Relaxed crystal structures

Ca2MnO3 (P-3m1), relaxed in r2SCAN+U:
{"group": "P-3m1", "cell": {"a": 3.32, "c": 8.029}, "sites": [["Mn", "1a", 0, 0, 0], ["Ca", "2d", "1/3", "2/3", 0.6745], ["O", "2d", "1/3", "2/3", 0.1542], ["O", "1b", 0, 0, 0.5]]}

Ca2MnO3 (C2/c), relaxed in r2SCAN+U:
{"group": "C2/c", "cell": {"a": 5.708, "b": 9.958, "c": 5.72, "beta": 108.98}, "sites": [["Mn", "4e", 0, 0.0793, 0.25], ["Ca", "4e", 0, 0.4156, 0.25], ["Ca", "4e", 0, 0.7517, 0.25], ["O", "4d", 0.25, 0.25, 0.5], ["O", "8f", 0.2382, 0.0795, 0.004]]}

Ca2MnO3 (Pmmn), relaxed in r2SCAN+U:
{"group": "Pmmn", "origin": 2, "cell": {"a": 3.299, "b": 4.722, "c": 9.866}, "sites": [["Mn", "2a", 0.25, 0.25, 0.0798], ["Ca", "2a", 0.25, 0.25, 0.4131], ["Ca", "2a", 0.25, 0.25, 0.7617], ["O", "2b", 0.25, 0.75, 0.0704], ["O", "2b", 0.25, 0.75, 0.4139], ["O", "2b", 0.25, 0.75, 0.7612]]}
